Relaxed structures from a DFT study of interstitial H in In3AlAs4 (P-43m)

They can include metastable forms and reference structures, such as a clean host or a free molecule. Learned potentials proposed many of the starting structures, and made any amorphous part.

A periodic cell (Al6As24HIn18, charge +1), relaxed in r2SCAN+rVV10:
49
Lattice="-5.9727 -5.9727 5.9727 -5.9727 5.9727 5.9727 -5.9727 0 -11.9455" pbc="T T T"
As -7.497 1.316 -7.315
In -8.961 -2.984 -5.96
Al -5.981 -0.073 -5.922
In -8.998 2.981 -5.936
As -10.489 -4.605 -4.556
As -7.394 -1.496 -4.5
As -10.537 1.396 -4.531
As -4.546 1.395 -4.542
H -12.566 -2.21 -4.103
In -8.956 -0.039 -3.009
In -2.996 -0.045 -2.988
In -5.989 2.927 -2.988
In -11.955 2.955 -2.971
In -14.973 -0.001 -2.912
In -11.671 -3.356 -2.62
As -4.552 -1.454 -1.422
As -10.495 -1.428 -1.385
As -13.385 1.409 -1.405
As -7.428 1.391 -1.431
As -10.531 4.516 -1.426
In -8.93 -3.014 0.046
Al -11.973 -0.02 0.032
Al -5.987 -0.028 -0.006
In -8.971 2.957 -0.007
As -13.372 -1.48 1.433
As -7.387 -1.453 1.45
As -10.519 1.402 1.427
As -4.559 1.404 1.429
As -7.42 4.526 1.409
In -3.01 -0.06 2.946
In -5.99 2.987 2.947
In -5.973 -3.03 2.981
In -14.903 -0.067 3
In -8.973 -0.035 2.971
In -11.931 2.93 3.016
As -7.404 -4.583 4.532
As -4.554 -1.462 4.534
As -10.559 -1.447 4.507
As -7.429 1.448 4.486
As -13.387 1.401 4.553
As -4.575 4.505 4.556
In -9.041 -3.063 5.879
Al -5.952 0.067 5.869
Al -11.959 -0.027 5.972
In -8.974 2.959 5.968
Al -6.009 5.932 5.985
As -7.578 -1.281 7.184
As -10.512 1.39 7.402
As -7.409 4.492 7.406

A periodic cell (Al6As24HIn18, charge -1), relaxed in r2SCAN+rVV10:
49
Lattice="-5.9727 -5.9727 5.9727 -5.9727 5.9727 5.9727 -5.9727 0 -11.9455" pbc="T T T"
As -7.427 -1.456 -10.386
In -8.944 0.048 -8.904
As -10.483 -1.399 -7.366
As -7.35 1.462 -7.379
Al -11.938 0.014 -5.96
Al -5.962 0.006 -5.951
In -9.022 -3.039 -5.896
In -8.896 2.989 -5.927
As -10.656 -4.681 -4.673
As -13.34 -1.402 -4.503
As -7.413 -1.436 -4.54
As -4.518 1.407 -4.506
As -10.501 1.451 -4.519
In -11.864 -3.03 -3.036
In -5.958 -2.96 -2.977
In -8.936 0.014 -2.968
In -14.887 0.052 -2.98
In -2.895 0.005 -2.904
In -11.906 2.999 -2.918
As -16.357 -1.448 -1.442
As -10.503 -1.43 -1.431
As -4.537 -1.412 -1.412
As -13.358 1.459 -1.382
As -7.384 1.463 -1.423
As -10.471 4.579 -1.404
In -8.967 -2.992 0.02
Al -11.933 -0.002 0.009
Al -5.96 0.022 -0.003
In -8.934 3.011 0.024
As -7.399 -1.399 1.417
As -10.496 1.442 1.44
As -4.531 1.434 1.443
As -7.368 4.561 1.435
As -13.349 -1.4 1.476
In -14.981 0.078 2.934
In -11.902 -2.971 2.994
In -5.924 -2.908 2.967
In -8.927 0.025 3.007
In -5.932 3.032 3.023
As -7.413 -4.369 4.526
As -13.386 1.454 4.527
As -10.507 -1.387 4.56
As -7.378 1.453 4.561
H -7.335 4.678 4.619
Al -6.357 5.612 5.595
In -8.971 -2.92 6.028
Al -11.959 0.026 5.971
In -8.928 3.026 6.001
As -10.516 1.44 7.407

A periodic cell (Al6As24HIn18, atomic moments summing to 0.5 μB), relaxed in r2SCAN+rVV10:
49
Lattice="-5.9727 -5.9727 5.9727 -5.9727 5.9727 5.9727 -5.9727 0 -11.9455" pbc="T T T"
As -7.399 -1.446 -10.436
In -8.969 0.026 -8.934
As -10.508 -1.43 -7.388
As -7.378 1.426 -7.396
In -8.971 -3.008 -5.952
Al -11.94 0.005 -5.971
Al -5.97 -0.014 -5.964
In -8.914 2.977 -5.948
As -10.567 -4.586 -4.59
As -13.355 -1.432 -4.538
As -7.406 -1.442 -4.536
As -10.504 1.432 -4.54
As -4.55 1.434 -4.542
In -11.923 -3.002 -2.996
In -5.963 -2.98 -2.976
In -14.904 0.028 -3.008
In -8.952 0.002 -2.982
In -2.984 0.021 -2.984
In -11.91 2.97 -2.944
As -16.404 -1.438 -1.434
As -10.513 -1.432 -1.434
As -4.531 -1.419 -1.425
As -13.368 1.427 -1.411
As -7.398 1.436 -1.428
As -10.486 4.552 -1.416
In -8.964 -2.988 -0.002
Al -11.938 -0.007 0.009
Al -5.97 0.004 -0.002
In -8.94 2.99 0.018
As -7.412 -1.417 1.422
As -10.509 1.434 1.436
As -4.552 1.435 1.442
As -7.391 4.553 1.447
As -13.364 -1.418 1.455
In -11.934 -2.978 2.999
In -5.949 -2.952 2.957
In -14.952 0.029 2.966
In -8.948 0.018 2.996
In -5.954 3.017 3.017
As -7.407 -4.48 4.53
As -10.513 -1.41 4.548
As -13.381 1.434 4.536
As -7.391 1.444 4.551
H -7.202 5.008 4.797
Al -6.046 5.873 5.896
In -8.98 -2.962 5.999
Al -11.954 0.009 5.976
In -8.931 3.016 5.983
As -10.507 1.44 7.391

A periodic cell (Al6As24HIn18, charge +1), relaxed in r2SCAN+rVV10:
49
Lattice="-5.9727 -5.9727 5.9727 -5.9727 5.9727 5.9727 -5.9727 0 -11.9455" pbc="T T T"
Al -5.975 -0.005 -11.917
In -8.912 -0.025 -8.945
As -10.492 -1.421 -7.385
As -7.396 1.438 -7.396
In -8.937 -2.988 -5.964
Al -5.974 0.003 -5.959
Al -11.823 0.122 -5.999
In -8.926 3.024 -5.984
As -10.498 -4.547 -4.55
As -7.395 -1.431 -4.538
As -4.558 1.437 -4.528
As -10.445 1.497 -4.516
As -13.154 -1.221 -4.381
In -5.967 -2.975 -2.978
In -8.93 0.002 -2.984
In -2.996 -0.026 -3.017
In -11.93 3.009 -2.974
In -11.865 -3.029 -2.933
As -16.494 -1.419 -1.421
As -10.488 -1.409 -1.412
As -4.544 -1.417 -1.418
As -13.358 1.44 -1.433
As -7.393 1.439 -1.425
As -10.513 4.56 -1.417
In -8.975 -3.014 0
Al -11.926 0.02 0.006
Al -6.019 -0.035 0.009
In -8.977 2.97 -0.011
As -7.435 -1.458 1.43
As -13.372 -1.391 1.416
As -7.419 4.531 1.41
As -10.507 1.435 1.453
As -4.629 1.352 1.524
In -11.985 -2.966 2.957
In -5.972 -2.939 2.996
In -14.927 0 2.997
In -8.93 0.005 2.981
In -6.01 3.032 3.009
As -7.379 -4.569 4.514
As -10.55 -1.388 4.524
As -13.372 1.437 4.541
As -7.403 1.443 4.557
In -9.322 -3.333 5.691
Al -11.976 0.016 5.998
In -8.973 2.99 5.977
H -7.913 -2.051 6.538
As -10.54 1.452 7.41
As -7.398 4.53 7.399
In -9.014 0.06 8.994

A periodic cell (Al6As24HIn18, charge +1), relaxed in r2SCAN+rVV10:
49
Lattice="-5.9727 -5.9727 5.9727 -5.9727 5.9727 5.9727 -5.9727 0 -11.9455" pbc="T T T"
In -8.905 -0.009 -8.976
As -10.469 -1.415 -7.407
As -7.374 1.431 -7.412
In -8.958 -3.014 -5.988
Al -11.905 0.013 -5.989
Al -5.997 -0.038 -5.976
In -8.958 2.964 -5.999
As -7.417 -1.46 -4.556
As -13.345 -1.394 -4.571
As -13.346 4.53 -4.562
As -10.512 -4.54 -4.543
As -4.609 1.35 -4.457
As -10.49 1.429 -4.539
In -11.964 -2.971 -3.025
In -5.96 -2.94 -2.982
In -14.913 -0.01 -2.995
In -8.915 0.001 -3.005
In -2.918 -0.031 -2.986
In -11.924 2.987 -2.994
As -10.533 -1.39 -1.458
As -16.469 -1.422 -1.434
As -4.496 -1.425 -1.426
As -13.362 1.431 -1.449
As -7.386 1.433 -1.425
As -10.504 4.547 -1.434
In -9.299 -3.322 -0.277
Al -17.897 -0.001 -0.003
Al -11.966 0.014 0.011
Al -5.816 0.128 -0.034
In -8.957 2.985 -0.011
H -7.805 -2.055 0.462
As -13.377 -1.447 1.399
As -10.533 1.455 1.42
As -4.435 1.501 1.439
As -7.379 4.522 1.411
As -7.16 -1.235 1.553
In -14.929 -0.031 2.944
In -11.972 -2.95 2.998
In -5.867 -3.035 3.009
In -9.011 0.039 2.981
In -5.936 2.997 2.978
As -7.369 -4.538 4.527
As -10.504 -1.428 4.533
As -13.341 1.4 4.503
As -7.369 1.417 4.502
In -8.893 -2.948 5.939
Al -11.931 -0.013 5.982
In -8.91 2.97 5.952
As -10.475 1.416 7.369

A periodic cell (Al12As48HIn36, charge +1), relaxed in r2SCAN+rVV10:
97
Lattice="5.9727 11.9455 5.9727 5.9727 5.9727 -11.9455 -5.9727 11.9455 -5.9727" pbc="T T T"
In 0.003 14.923 -14.922
As 1.425 16.493 -13.369
Al -0.004 11.945 -11.936
In 2.985 14.947 -11.934
Al 0.004 17.873 -11.893
In 3.021 20.903 -11.906
As 4.36 10.717 -10.742
As 1.432 13.376 -10.513
As -1.432 16.461 -10.491
As 4.545 16.5 -10.513
As 1.429 19.347 -10.511
As 4.553 22.483 -10.506
H 5.381 9.81 -10.041
In -2.994 11.953 -8.959
In 5.977 14.947 -8.963
In 5.963 20.898 -8.969
In 2.952 11.996 -8.88
In 0.005 14.922 -8.938
In 2.99 17.923 -8.95
In 0.009 20.902 -8.943
In 2.985 23.898 -8.947
In 6.272 8.619 -8.594
As 1.414 10.508 -7.387
As 7.442 10.559 -7.366
As -1.44 13.376 -7.393
As 4.566 13.391 -7.383
As 1.435 16.491 -7.398
As 7.403 16.497 -7.399
As 4.544 19.353 -7.396
As 1.431 22.467 -7.394
As 7.376 22.482 -7.429
As 4.546 25.321 -7.391
As 4.469 7.321 -7.314
In 8.885 20.85 -6.059
Al -0.001 5.976 -5.975
Al -0.003 11.961 -5.969
In 2.989 14.944 -5.96
In 8.95 14.927 -5.98
In -2.969 14.966 -5.97
Al 0.014 17.926 -5.974
Al 5.966 17.915 -5.975
Al 11.927 17.899 -5.967
In 2.987 20.91 -5.969
In 2.97 8.987 -5.927
Al 5.958 11.949 -5.939
As -1.419 10.512 -4.568
As -4.505 13.343 -4.563
As 1.429 7.392 -4.537
As 4.549 10.52 -4.519
As 1.432 13.377 -4.543
As 7.403 13.376 -4.537
As -1.403 16.493 -4.542
As 4.548 16.495 -4.538
As 10.518 16.471 -4.543
As 7.387 19.346 -4.538
As 1.431 19.354 -4.54
As 4.54 22.47 -4.539
In 2.999 5.976 -2.982
In 0.017 8.984 -3.007
In -2.944 11.909 -2.975
In 2.985 11.96 -2.974
In 0.013 14.931 -2.976
In 5.969 14.933 -2.983
In -2.967 17.932 -3.023
In 2.985 17.922 -2.987
In 8.941 17.887 -3.014
In -0.001 20.909 -2.986
In 5.956 20.908 -2.986
As -1.454 7.455 -1.48
As 1.428 4.547 -1.436
As 4.548 7.402 -1.422
As 1.431 10.522 -1.426
As -1.422 13.377 -1.423
As 4.546 13.38 -1.423
As 1.432 16.495 -1.425
As 7.398 16.489 -1.424
As -1.436 19.349 -1.435
As 4.542 19.348 -1.427
As 1.423 22.471 -1.426
Al 0.032 6.075 -0.108
In 2.997 8.97 -0.003
Al 0.007 11.945 0.004
Al 5.972 11.948 0
In 2.986 14.935 0.001
In 8.956 14.93 0
Al -0.002 17.922 -0.01
In 2.979 20.905 -0.009
As 1.425 7.415 1.419
As 4.55 10.521 1.428
As 1.431 13.376 1.429
As 7.398 13.376 1.426
As 4.545 16.495 1.423
As 1.418 19.355 1.417
In 2.986 11.941 2.978
In 5.972 14.938 2.973
In 2.979 17.924 2.961
As 4.557 13.368 4.535

A periodic cell (Al12As48HIn36, charge -1), relaxed in r2SCAN+rVV10:
97
Lattice="5.9727 11.9455 5.9727 5.9727 5.9727 -11.9455 -5.9727 11.9455 -5.9727" pbc="T T T"
In 0.019 14.916 -14.882
As 1.452 16.505 -13.369
In 2.988 20.903 -11.962
In 2.973 9.015 -11.926
In 2.99 14.936 -11.942
Al 0 17.913 -11.948
As 4.564 10.524 -10.491
As 1.427 13.367 -10.521
As -1.427 16.488 -10.516
As 4.551 16.486 -10.513
As 1.432 19.345 -10.518
As 4.549 22.452 -10.519
In 6.038 8.878 -9.038
In 2.992 11.949 -8.953
In -2.936 11.961 -8.971
In 0.002 14.929 -8.957
In 2.994 17.921 -8.958
In 0.008 20.902 -8.954
In 5.984 20.884 -8.975
In 2.982 23.888 -8.974
In 2.974 5.989 -8.908
In 5.987 14.937 -8.948
As 4.563 7.422 -7.396
As 1.429 10.515 -7.4
As 7.384 10.488 -7.427
As -1.424 13.395 -7.381
As 4.55 13.373 -7.395
As 1.436 16.483 -7.406
As 7.4 16.494 -7.386
As 4.548 19.349 -7.396
As 1.436 22.464 -7.398
As 7.385 22.473 -7.414
As 4.534 25.302 -7.39
In -2.936 8.943 -5.953
In 2.987 8.955 -5.97
Al -0.002 11.94 -5.972
Al 5.971 11.919 -5.979
In 2.992 14.929 -5.965
In 8.996 14.958 -5.961
Al -0.006 17.892 -5.974
Al 5.976 17.915 -5.97
In 2.97 20.883 -5.964
Al 5.968 23.882 -5.976
In -3.066 14.85 -5.906
As -4.714 13.201 -4.713
As 7.401 13.355 -4.573
As -1.454 16.461 -4.561
As 4.553 22.447 -4.56
As 1.424 7.394 -4.544
As -1.423 10.533 -4.521
As 4.54 10.51 -4.537
As 1.427 13.372 -4.54
As 4.549 16.491 -4.538
As 1.4 19.328 -4.545
As 7.414 19.347 -4.544
As 10.48 16.45 -4.417
In -3.067 12.007 -3.067
In 0.02 3.042 -3
In -2.987 5.978 -2.987
In 2.993 5.977 -2.98
In 0.003 8.963 -2.981
In 2.988 11.948 -2.979
In -0.016 14.931 -2.985
In 5.982 14.911 -3.004
In -2.975 17.906 -2.976
In 2.973 17.916 -2.991
In 0.013 20.93 -2.95
In 5.977 20.899 -2.99
As -1.457 13.354 -1.458
As 1.555 22.422 -1.464
As 1.455 4.551 -1.408
As -1.425 7.401 -1.424
As 4.551 7.401 -1.423
As 1.434 10.513 -1.421
As 4.551 13.376 -1.424
As 1.427 16.479 -1.424
As 7.385 16.474 -1.419
As -1.421 19.334 -1.421
As 4.556 19.329 -1.438
Al 0.005 5.971 0.005
In 2.999 8.964 0.015
Al -0.015 11.947 -0.015
Al 5.977 11.943 0.003
In 2.972 14.911 0.011
In 8.956 14.926 0.004
Al 0.002 17.912 0.001
Al 5.969 17.91 -0.004
As 1.437 7.4 1.437
As 4.56 10.522 1.427
As 1.426 13.335 1.426
As 7.402 13.375 1.442
As 4.531 16.5 1.412
As 1.429 19.354 1.429
In 3.035 11.945 3.034
As 4.51 13.508 4.511
H 4.599 10.584 4.597
Al 5.572 11.546 5.574

A periodic cell (Al12As48HIn36, atomic moments summing to 0.5 μB), relaxed in r2SCAN+rVV10:
97
Lattice="5.9727 11.9455 5.9727 5.9727 5.9727 -11.9455 -5.9727 11.9455 -5.9727" pbc="T T T"
In 0.019 14.909 -14.897
As 1.438 16.495 -13.365
In 2.986 20.905 -11.955
In 2.964 8.986 -11.926
Al 0 11.941 -11.941
In -2.978 14.932 -11.941
In 2.993 14.933 -11.939
Al 0.005 17.919 -11.941
As 4.553 10.521 -10.511
As 1.43 13.372 -10.518
As -1.423 16.493 -10.513
As 4.55 16.493 -10.514
As 1.433 19.35 -10.515
As 4.542 22.464 -10.523
In 5.988 8.936 -8.982
In 0.006 8.96 -8.953
In -2.955 11.955 -8.969
In 2.99 11.95 -8.956
In 0.007 14.934 -8.957
In 5.981 14.938 -8.954
In 2.989 17.921 -8.957
In 0.002 20.906 -8.957
In 5.968 20.907 -8.965
In 2.982 23.89 -8.965
In 2.977 5.983 -8.931
As 4.553 7.409 -7.395
As 1.434 10.519 -7.397
As 7.396 10.511 -7.412
As -1.42 13.381 -7.393
As 4.55 13.376 -7.4
As 1.431 16.491 -7.399
As 7.409 16.498 -7.397
As 4.548 19.35 -7.4
As 1.429 22.464 -7.398
As 7.393 22.471 -7.408
As 4.539 25.306 -7.392
H 10.715 16.979 -7.159
Al 0.005 5.969 -5.975
In -2.952 8.939 -5.957
In 2.99 8.96 -5.967
Al 0.007 11.947 -5.969
Al 5.976 11.941 -5.975
In -3.007 14.908 -5.959
In 2.99 14.932 -5.971
In 8.974 14.948 -5.961
Al -0.001 17.914 -5.971
Al 5.974 17.918 -5.974
In 2.982 20.9 -5.972
As -4.598 13.32 -4.598
As 7.403 13.374 -4.553
As -1.438 16.484 -4.551
As 1.429 7.399 -4.544
As -1.418 10.522 -4.537
As 4.547 10.519 -4.543
As 1.431 13.378 -4.541
As 4.548 16.492 -4.545
As 10.513 16.469 -4.472
As 1.42 19.348 -4.542
As 7.403 19.344 -4.539
As 4.554 22.451 -4.549
In 0.023 3.016 -3.013
In -2.98 5.976 -2.982
In 2.992 5.978 -2.984
In 0.008 8.961 -2.982
In 2.99 11.948 -2.985
In -3.011 11.953 -3.012
In -0.008 14.932 -2.988
In 5.974 14.928 -2.992
In -2.979 17.921 -2.981
In 2.982 17.918 -2.991
In 0.013 20.921 -2.971
As 1.437 4.549 -1.421
As -1.422 7.404 -1.424
As 4.547 7.404 -1.423
As 1.433 10.52 -1.424
As -1.442 13.367 -1.443
As 4.547 13.377 -1.426
As 1.423 16.491 -1.432
As 7.398 16.478 -1.42
As 4.555 19.334 -1.435
As -1.424 19.356 -1.425
As 1.5 22.444 -1.435
Al 0.005 5.976 0.004
In 2.994 8.966 0.009
Al -0.008 11.947 -0.009
Al 5.973 11.945 0.001
In 2.982 14.933 -0.006
Al 0 17.92 -0.002
As 1.434 7.405 1.433
As 4.55 10.526 1.437
As 1.417 13.379 1.417
As 7.408 13.37 1.429
As 4.539 16.498 1.418
As 1.433 19.343 1.431
In 2.982 11.962 2.982
As 4.532 13.44 4.527
Al 5.898 11.848 5.896

A periodic cell (Al12As48HIn36, charge +1), relaxed in r2SCAN+rVV10:
97
Lattice="5.9727 11.9455 5.9727 5.9727 5.9727 -11.9455 -5.9727 11.9455 -5.9727" pbc="T T T"
In 2.913 12.009 -14.889
In -0.007 14.939 -14.929
In 2.978 17.93 -14.936
As 1.431 16.493 -13.384
As 4.542 19.344 -13.367
As 4.541 25.316 -13.364
In 2.969 20.898 -11.954
In 2.991 8.962 -11.928
Al 5.969 11.934 -11.941
In -2.968 14.938 -11.947
In 2.965 14.919 -11.948
Al 0.004 17.91 -11.948
Al 5.916 17.862 -11.941
Al 5.941 23.881 -11.923
As 4.541 10.524 -10.51
As 1.416 13.368 -10.523
As 7.387 13.378 -10.526
As -1.424 16.494 -10.515
As 4.502 16.465 -10.504
As 1.418 19.349 -10.524
As 4.505 22.467 -10.513
As 7.305 19.269 -10.444
In 2.997 5.989 -8.969
In 0.003 8.968 -8.964
In 5.976 8.962 -8.96
In -2.979 11.949 -8.958
In 2.985 11.958 -8.961
In 8.945 11.96 -8.956
In 0.002 14.928 -8.96
In 5.965 14.926 -8.958
In 2.973 17.929 -8.957
In 0.005 20.899 -8.953
In 5.918 20.935 -8.936
In 2.974 23.913 -8.944
As 4.559 7.399 -7.405
As 1.434 10.525 -7.41
As 7.399 10.527 -7.405
As -1.42 13.373 -7.401
As 4.549 13.371 -7.397
As 1.425 16.493 -7.406
As 7.398 16.486 -7.404
As 4.533 19.345 -7.388
As 10.514 19.341 -7.38
As 1.422 22.47 -7.399
As 7.396 22.452 -7.394
As 4.555 25.319 -7.397
Al 0.118 6.076 -5.996
In -2.979 8.974 -5.975
In 3.028 8.99 -5.999
Al -5.965 11.935 -5.964
Al 0.002 11.937 -5.977
Al 5.984 11.955 -5.971
In -2.979 14.923 -5.977
In 2.981 14.925 -5.989
In 8.959 14.932 -5.964
Al 0.008 17.91 -5.966
Al 5.979 17.92 -5.977
In 2.974 20.904 -5.963
Al 5.967 23.881 -5.965
As 4.571 10.521 -4.55
As -4.549 13.384 -4.554
As 1.42 13.379 -4.554
As -1.454 16.509 -4.553
As 4.537 16.494 -4.567
As 1.49 7.469 -4.528
As -1.434 10.53 -4.541
As 7.392 13.391 -4.536
As 10.514 16.494 -4.545
As 1.422 19.345 -4.534
As 7.395 19.352 -4.549
As 4.535 22.462 -4.545
In 3.013 5.983 -2.983
In -0.007 8.974 -2.985
In 2.979 11.916 -3.028
In -0.049 14.925 -3.025
In 5.97 14.97 -2.998
In 3.023 17.934 -3.002
In 0.001 20.897 -2.969
In 0.07 2.918 -2.926
As 4.571 13.342 -1.459
As 1.39 16.527 -1.475
As 1.448 4.56 -1.426
As -1.422 7.406 -1.422
As 4.56 7.403 -1.413
As 1.427 10.526 -1.427
As 7.417 16.501 -1.432
As 4.559 19.358 -1.418
As 1.431 22.471 -1.436
In 2.628 14.588 -0.293
In 2.977 8.947 -0.006
Al 5.966 11.915 0.026
H 4.014 15.867 0.562
As 4.534 10.496 1.435
As 7.408 13.37 1.405
As 1.41 19.362 1.402
As 4.76 16.696 1.611
In 3.013 11.918 3.008

A periodic cell (Al12As48HIn36, charge +1), relaxed in r2SCAN+rVV10:
97
Lattice="5.9727 11.9455 5.9727 5.9727 5.9727 -11.9455 -5.9727 11.9455 -5.9727" pbc="T T T"
As 1.419 19.349 -16.496
In 0.007 14.927 -14.933
In 2.973 17.925 -14.931
As 1.426 16.492 -13.376
As 4.53 19.342 -13.36
In 3.036 8.994 -11.972
In -2.974 14.924 -11.95
In 2.983 14.926 -11.958
Al 0.01 17.91 -11.936
In 2.974 20.904 -11.932
Al 5.97 23.882 -11.939
As 4.575 10.526 -10.519
As 1.421 13.381 -10.524
As 7.394 13.394 -10.504
As -1.451 16.51 -10.523
As 4.537 16.495 -10.534
As 1.423 19.346 -10.501
As 4.539 22.462 -10.518
In 3.018 5.983 -8.954
In -0.004 8.974 -8.957
In 5.979 8.953 -8.951
In 2.979 11.919 -8.997
In -2.991 11.959 -8.962
In -0.046 14.927 -8.993
In 5.971 14.972 -8.965
In 3.026 17.937 -8.968
In 5.98 20.916 -8.964
In 2.997 23.894 -8.958
In 8.947 11.968 -8.941
In 0.001 20.899 -8.938
As 4.562 7.404 -7.383
As 1.428 10.527 -7.398
As 7.395 10.524 -7.396
As 4.57 13.345 -7.427
As -1.428 13.373 -7.392
As 1.392 16.529 -7.443
As 7.422 16.505 -7.403
As 4.566 19.36 -7.389
As 1.434 22.473 -7.408
As 7.411 22.471 -7.409
As 4.557 25.318 -7.401
In 2.633 14.597 -6.251
In 2.979 8.948 -5.977
Al -0.055 11.89 -5.967
In -3.003 14.927 -5.98
In 8.981 14.94 -5.974
Al -0.035 17.912 -5.951
Al 6.102 18.03 -5.99
In 2.998 20.922 -5.976
Al 5.978 23.883 -5.976
Al 5.966 11.916 -5.945
H 4.083 15.86 -5.466
As 1.413 7.405 -4.555
As 7.411 13.37 -4.568
As 1.409 19.366 -4.575
As -1.47 10.489 -4.534
As 4.533 10.498 -4.534
As 1.333 13.298 -4.466
As -1.467 16.496 -4.538
As 10.526 16.494 -4.541
As 7.473 19.422 -4.524
As 4.542 22.476 -4.54
As 4.764 16.692 -4.373
In 0.006 2.991 -2.987
In -2.984 5.987 -2.988
In 2.972 5.988 -2.985
In -0.007 8.953 -2.985
In 3.014 11.919 -2.959
In -0.057 14.961 -2.959
In 2.908 17.974 -2.958
In -0.006 20.914 -2.983
In 6.046 14.865 -2.928
As 1.427 4.556 -1.431
As -1.421 7.4 -1.421
As 4.537 7.4 -1.419
As 1.424 10.514 -1.429
As 4.545 13.37 -1.407
As 1.425 16.478 -1.423
As 7.424 16.505 -1.427
As -1.415 19.347 -1.424
As 4.55 19.342 -1.434
As 1.435 22.466 -1.439
Al 0.014 5.986 0.006
In 2.985 8.962 0.012
Al 0.006 11.948 -0.001
Al 5.985 11.938 0.01
In 2.994 14.935 0.018
Al 5.97 17.905 0
In 2.97 20.886 -0.01
Al 0.008 23.882 -0.002
As 4.544 10.524 1.427
As 1.424 13.38 1.424
As 7.401 13.387 1.419
As 4.543 16.497 1.435
As 1.42 19.34 1.421
In 3 11.964 2.977
As 4.564 13.373 4.541

A periodic cell (Al6As24HIn18, charge +1), relaxed in r2SCAN+rVV10:
49
Lattice="-5.9727 -5.9727 5.9727 -5.9727 5.9727 5.9727 -5.9727 0 -11.9455" pbc="T T T"
In -8.607 0.255 -9.306
As -7.359 1.423 -7.386
In -8.885 -3.07 -5.953
Al -5.934 -0.064 -5.991
In -8.979 2.96 -5.989
As -10.508 -4.587 -4.557
As -7.38 -1.462 -4.56
As -10.506 1.385 -4.559
As -4.538 1.39 -4.564
In -11.889 -2.992 -2.991
In -3.001 -0.068 -3.024
In -8.937 -0.037 -3.01
In -11.894 2.94 -2.97
In -5.973 2.938 -3.013
As -4.56 -1.474 -1.466
As -13.359 1.379 -1.468
As -10.485 -1.446 -1.442
As -7.389 1.387 -1.448
As -10.478 4.505 -1.446
In -8.957 -3.036 -0.026
Al -5.977 -0.066 -0.033
Al -11.939 -0.043 -0.019
In -8.944 2.93 -0.015
As -13.367 -1.479 1.399
As -7.412 -1.469 1.408
As -10.516 1.391 1.404
As -4.582 1.416 1.396
As -7.395 4.489 1.413
In -6.071 -3.108 2.93
In -14.91 -0.048 2.957
In -8.969 -0.039 2.955
In -11.949 2.926 2.965
In -5.986 2.959 3.005
H -4.034 -0.744 3.741
As -7.452 -4.625 4.542
As -10.536 -1.451 4.501
As -13.377 1.385 4.524
As -7.425 1.388 4.527
As -4.521 4.511 4.506
As -4.749 -1.651 4.704
In -8.994 -2.999 5.913
In -9.005 2.944 5.928
Al -11.954 -0.043 5.955
Al -6.058 -0.001 6.031
As -7.325 4.428 7.316
As -7.433 -1.502 7.409
As -10.519 1.385 7.384
In -8.957 -0.033 8.932
Al -11.907 -0.04 11.894

A periodic cell (Al6As24HIn18, charge -1), relaxed in r2SCAN+rVV10:
49
Lattice="-5.9727 -5.9727 5.9727 -5.9727 5.9727 5.9727 -5.9727 0 -11.9455" pbc="T T T"
As -7.427 1.456 -7.427
As -10.443 -1.499 -7.261
Al -11.936 -0.007 -5.968
Al -5.925 0.067 -6.036
In -8.982 2.975 -5.962
In -8.795 -3.131 -5.777
As -10.652 -4.552 -4.574
As -7.37 -1.272 -4.576
As -10.557 1.46 -4.516
As -4.545 1.467 -4.537
In -11.979 -2.952 -2.997
In -8.954 0.063 -2.983
In -5.983 2.992 -2.96
In -11.931 3.076 -2.963
In -14.943 0.029 -2.947
In -3.084 -0.022 -2.942
As -4.688 -1.517 -1.507
As -10.483 -1.436 -1.453
As -13.313 1.43 -1.462
As -10.428 4.675 -1.525
As -7.412 1.459 -1.384
Al -11.916 -0.004 -0.009
Al -5.965 -0.016 -0.003
Al -0.103 -0.016 -0.009
In -8.996 3.062 -0.029
In -8.941 -2.945 0.052
As -13.349 -1.457 1.4
As -1.508 -1.434 1.442
As -10.466 1.423 1.402
As -7.386 -1.398 1.491
As -4.565 1.426 1.455
As -7.447 4.546 1.488
H -13.63 1.695 1.691
In -14.785 0.205 2.828
In -12.164 2.824 2.819
In -8.959 0.031 3.03
In -3.052 -0.024 3.042
In -6 2.985 3.01
In -5.96 -2.938 3.075
As -7.465 -4.541 4.529
As -10.539 -1.405 4.578
As -7.419 1.454 4.596
As -4.569 4.554 4.566
As -13.366 1.414 4.685
In -8.983 -2.985 5.997
In -9.049 3.018 5.959
Al -11.947 -0.009 6.079
As -7.439 -1.394 7.407
As -10.534 1.458 7.471

A periodic cell (Al6As24HIn18, charge -1), relaxed in r2SCAN+rVV10:
49
Lattice="-5.9727 -5.9727 5.9727 -5.9727 5.9727 5.9727 -5.9727 0 -11.9455" pbc="T T T"
As -7.393 -1.418 -10.5
In -8.934 0.005 -8.928
As -10.495 -1.427 -7.362
As -7.305 1.411 -7.444
As -10.388 4.461 -7.248
In -8.941 -3.023 -5.952
Al -5.93 0 -5.953
In -8.731 2.78 -5.735
As -7.335 -1.49 -4.562
As -10.509 -4.532 -4.505
As -13.394 -1.45 -4.522
As -10.633 1.414 -4.544
As -4.484 1.431 -4.538
H -7.658 1.618 -4.324
In -8.745 0.212 -3.167
In -2.95 0.012 -2.954
In -6.045 2.913 -3.04
In -11.939 3.014 -2.959
In -11.877 -2.91 -2.95
In -14.942 -0.049 -2.921
As -10.383 -1.311 -1.506
As -4.518 -1.421 -1.389
As -13.356 1.432 -1.433
As -10.445 4.534 -1.419
As -7.345 1.429 -1.306
In -8.966 -2.938 -0.017
Al -17.86 -0.028 0.018
Al -11.863 0.035 -0.037
Al -5.939 -0.011 0.087
In -8.905 3.002 0.06
As -13.295 -1.32 1.432
As -7.388 -1.449 1.474
As -10.48 1.445 1.453
As -4.526 1.438 1.496
As -7.343 4.55 1.497
In -5.948 -2.994 3.023
In -14.887 0.03 3.001
In -8.972 -0.025 3.011
In -11.915 2.972 3.031
In -5.902 3.027 3.086
As -10.537 -1.471 4.538
As -7.409 1.424 4.536
As -7.366 -4.551 4.588
As -13.348 1.438 4.597
In -8.967 -3 5.987
Al -11.905 -0.01 6.002
Al -6.028 -0.02 5.979
In -8.934 2.97 6.004
As -10.485 1.416 7.448
